Relaxed structures: CdI2 on PtTeSe

In the stack, the two sheets are strained by up to about 3% to share a cell.

The stack (Cd7I14Pt9Se9Te9), relaxed in r2SCAN+rVV10:
48
Lattice="11.3746 0 0 -5.6873 9.8507 0 0 0 23.8144" pbc="T T F"
Te 1.894 1.092 6.978
Te 5.692 1.098 6.977
Te 9.483 1.096 6.978
Te 0.001 4.371 6.976
Te 3.792 4.375 6.979
Te 7.582 4.379 6.978
Te -1.899 7.664 6.974
Te 1.899 7.662 6.975
Te 5.682 7.665 6.978
Pt 0 0 8.425
Pt 3.794 0.002 8.417
Pt 7.587 0 8.418
Pt 1.895 3.28 8.421
Pt 5.688 3.284 8.424
Pt 9.478 3.284 8.421
Pt -0.001 6.564 8.41
Pt 3.79 6.565 8.421
Pt 7.58 6.571 8.417
Se -1.904 5.482 9.737
Se 1.888 5.464 9.744
Se -3.784 8.764 9.747
Se 0.009 8.751 9.732
Se -0.004 2.192 9.757
Se 3.799 2.189 9.755
Se 7.583 2.189 9.755
Se 5.685 5.475 9.757
Se 3.792 8.748 9.754
I 9.246 0.646 13.371
I 1.935 2.045 13.372
I 5.996 3.452 13.369
I -1.302 4.851 13.395
I 2.757 6.279 13.384
I 6.803 7.664 13.379
I -0.514 9.089 13.402
Cd 0.308 0.172 15.084
Cd 4.37 1.581 15.085
Cd 8.433 2.982 15.086
Cd 1.122 4.39 15.087
Cd 5.187 5.798 15.083
Cd -2.128 7.208 15.09
Cd 1.938 8.614 15.089
I 6.811 1.109 16.796
I -0.502 2.513 16.798
I 3.559 3.922 16.794
I 7.623 5.329 16.794
I 0.311 6.737 16.798
I 4.373 8.148 16.797
I -2.944 9.552 16.797
